Relaxed structures: Rb2NbO3F

In Rb2NbO3F, every Rb atom was replaced by Cs or Tl. Each began in the structure of Rb2NbO3F, and the atoms and the lattice relaxed within its symmetry.

Rb2NbO3F (I4mm), relaxed in PBEsol (VASP):
{"group": "I4mm", "cell": {"a": 3.986, "c": 14.41}, "sites": [["F", "2a", 0, 0, 0.1959], ["Nb", "2a", 0, 0, 0.3519], ["O", "2a", 0, 0, 0.478], ["O", "4b", 0, 0.5, 0.3372], ["Rb", "2a", 0, 0, 0.6917], ["Rb", "2a", 0, 0, 0.9994]]}

Rb2NbO3F (I4mm), relaxed in vdW-DF2 (VASP):
{"group": "I4mm", "cell": {"a": 4.068, "c": 14.855}, "sites": [["F", "2a", 0, 0, 0.1938], ["Nb", "2a", 0, 0, 0.3527], ["O", "2a", 0, 0, 0.4772], ["O", "4b", 0, 0.5, 0.3374], ["Rb", "2a", 0, 0, 0.0034], ["Rb", "2a", 0, 0, 0.6895]]}

Rb2NbO3F (I4mm), relaxed in LAK (VASP):
{"group": "I4mm", "cell": {"a": 4.014, "c": 14.548}, "sites": [["F", "2a", 0, 0, 0.194], ["Nb", "2a", 0, 0, 0.3529], ["O", "2a", 0, 0, 0.4776], ["O", "4b", 0, 0.5, 0.3372], ["Rb", "2a", 0, 0, 0.0033], ["Rb", "2a", 0, 0, 0.6893]]}

Rb2NbO3F (I4mm), relaxed in LDA (SIESTA):
{"group": "I4mm", "cell": {"a": 3.957, "c": 13.997}, "sites": [["F", "2a", 0, 0, 0.1944], ["Nb", "2a", 0, 0, 0.3516], ["O", "2a", 0, 0, 0.482], ["O", "4b", 0, 0.5, 0.3367], ["Rb", "2a", 0, 0, 0.6904], ["Rb", "2a", 0, 0, 0.9997]]}

Cs2NbO3F (I4mm), unstable to distortion according to a learned potential, relaxed in HSE06 (VASP):
{"group": "I4mm", "cell": {"a": 4.028, "c": 16.266}, "sites": [["Cs", "2a", 0, 0, 0.6946], ["Cs", "2a", 0, 0, 0.9996], ["F", "2a", 0, 0, 0.2122], ["Nb", "2a", 0, 0, 0.3498], ["O", "2a", 0, 0, 0.4601], ["O", "4b", 0, 0.5, 0.3375]]}

Cs2NbO3F (I4mm), unstable to distortion according to a learned potential, relaxed in PBEsol (VASP):
{"group": "I4mm", "cell": {"a": 4.032, "c": 15.619}, "sites": [["Cs", "2a", 0, 0, 0.0014], ["Cs", "2a", 0, 0, 0.6915], ["F", "2a", 0, 0, 0.2078], ["Nb", "2a", 0, 0, 0.35], ["O", "2a", 0, 0, 0.466], ["O", "4b", 0, 0.5, 0.3374]]}

Cs2NbO3F (I4mm), unstable to distortion according to a learned potential, relaxed in vdW-DF2 (VASP):
{"group": "I4mm", "cell": {"a": 4.129, "c": 16.176}, "sites": [["Cs", "2a", 0, 0, 0.0056], ["Cs", "2a", 0, 0, 0.6899], ["F", "2a", 0, 0, 0.2063], ["Nb", "2a", 0, 0, 0.3504], ["O", "2a", 0, 0, 0.4643], ["O", "4b", 0, 0.5, 0.3375]]}

Cs2NbO3F (I4mm), unstable to distortion according to a learned potential, relaxed in LAK (VASP):
{"group": "I4mm", "cell": {"a": 4.074, "c": 15.846}, "sites": [["Cs", "2a", 0, 0, 0.0065], ["Cs", "2a", 0, 0, 0.6891], ["F", "2a", 0, 0, 0.2062], ["Nb", "2a", 0, 0, 0.3506], ["O", "2a", 0, 0, 0.4646], ["O", "4b", 0, 0.5, 0.3372]]}

Cs2NbO3F (I4mm), unstable to distortion according to a learned potential, relaxed in LDA (SIESTA):
{"group": "I4mm", "cell": {"a": 4.004, "c": 15.022}, "sites": [["Cs", "2a", 0, 0, 0.0031], ["Cs", "2a", 0, 0, 0.6884], ["F", "2a", 0, 0, 0.2047], ["Nb", "2a", 0, 0, 0.3501], ["O", "2a", 0, 0, 0.4711], ["O", "4b", 0, 0.5, 0.337]]}

Tl2NbO3F (I4mm), relaxed in PBEsol (VASP):
{"group": "I4mm", "cell": {"a": 3.942, "c": 14.914}, "sites": [["F", "2a", 0, 0, 0.2013], ["Nb", "2a", 0, 0, 0.3497], ["O", "2a", 0, 0, 0.472], ["O", "4b", 0, 0.5, 0.3327], ["Tl", "2a", 0, 0, 0.0079], ["Tl", "2a", 0, 0, 0.6951]]}

Tl2NbO3F (I4mm), relaxed in r2SCAN (VASP):
{"group": "I4mm", "cell": {"a": 3.95, "c": 15.191}, "sites": [["F", "2a", 0, 0, 0.203], ["Nb", "2a", 0, 0, 0.3495], ["O", "2a", 0, 0, 0.4693], ["O", "4b", 0, 0.5, 0.3321], ["Tl", "2a", 0, 0, 0.0096], ["Tl", "2a", 0, 0, 0.6958]]}

Tl2NbO3F (I4mm), relaxed in vdW-DF2 (VASP):
{"group": "I4mm", "cell": {"a": 4.035, "c": 15.808}, "sites": [["F", "2a", 0, 0, 0.2031], ["Nb", "2a", 0, 0, 0.3496], ["O", "2a", 0, 0, 0.4669], ["O", "4b", 0, 0.5, 0.3333], ["Tl", "2a", 0, 0, 0.0098], ["Tl", "2a", 0, 0, 0.6954]]}

Tl2NbO3F (I4mm), relaxed in LAK (VASP):
{"group": "I4mm", "cell": {"a": 3.976, "c": 15.579}, "sites": [["F", "2a", 0, 0, 0.2034], ["Nb", "2a", 0, 0, 0.3497], ["O", "2a", 0, 0, 0.4663], ["O", "4b", 0, 0.5, 0.3318], ["Tl", "2a", 0, 0, 0.0119], ["Tl", "2a", 0, 0, 0.6964]]}

Tl2NbO3F (I4mm), relaxed in LDA (SIESTA) (doubtful: it relaxed to a cell whose proportions differ from the given one's by over 8%):
{"group": "I4mm", "cell": {"a": 3.924, "c": 14.421}, "sites": [["F", "2a", 0, 0, 0.199], ["Nb", "2a", 0, 0, 0.3503], ["O", "2a", 0, 0, 0.4771], ["O", "4b", 0, 0.5, 0.3331], ["Tl", "2a", 0, 0, 0.007], ["Tl", "2a", 0, 0, 0.6918]]}

Cs2NbO3F (I4mm), held on the lattice of Rb2NbO3F, relaxed in HSE06 (VASP):
{"group": "I4mm", "cell": {"a": 3.983, "c": 14.722}, "sites": [["Cs", "2a", 0, 0, 0.006], ["Cs", "2a", 0, 0, 0.6839], ["F", "2a", 0, 0, 0.2031], ["Nb", "2a", 0, 0, 0.3509], ["O", "2a", 0, 0, 0.4724], ["O", "4b", 0, 0.5, 0.3375]]}

Cs2NbO3F (I4mm), held on the lattice of Rb2NbO3F, relaxed in PBEsol (VASP):
{"group": "I4mm", "cell": {"a": 3.986, "c": 14.41}, "sites": [["Cs", "2a", 0, 0, 0.005], ["Cs", "2a", 0, 0, 0.6837], ["F", "2a", 0, 0, 0.2011], ["Nb", "2a", 0, 0, 0.3508], ["O", "2a", 0, 0, 0.4761], ["O", "4b", 0, 0.5, 0.3373]]}

Cs2NbO3F (I4mm), held on the lattice of Rb2NbO3F, relaxed in vdW-DF2 (VASP):
{"group": "I4mm", "cell": {"a": 4.068, "c": 14.855}, "sites": [["Cs", "2a", 0, 0, 0.0071], ["Cs", "2a", 0, 0, 0.6826], ["F", "2a", 0, 0, 0.2009], ["Nb", "2a", 0, 0, 0.3511], ["O", "2a", 0, 0, 0.4746], ["O", "4b", 0, 0.5, 0.3375]]}

Cs2NbO3F (I4mm), held on the lattice of Rb2NbO3F, relaxed in LAK (VASP):
{"group": "I4mm", "cell": {"a": 4.014, "c": 14.547}, "sites": [["Cs", "2a", 0, 0, 0.0075], ["Cs", "2a", 0, 0, 0.6821], ["F", "2a", 0, 0, 0.2007], ["Nb", "2a", 0, 0, 0.3514], ["O", "2a", 0, 0, 0.475], ["O", "4b", 0, 0.5, 0.3374]]}

Cs2NbO3F (I4mm), held on the lattice of Rb2NbO3F, relaxed in LDA (SIESTA):
{"group": "I4mm", "cell": {"a": 3.957, "c": 13.999}, "sites": [["Cs", "2a", 0, 0, 0.0044], ["Cs", "2a", 0, 0, 0.6837], ["F", "2a", 0, 0, 0.1993], ["Nb", "2a", 0, 0, 0.3505], ["O", "2a", 0, 0, 0.4797], ["O", "4b", 0, 0.5, 0.3369]]}
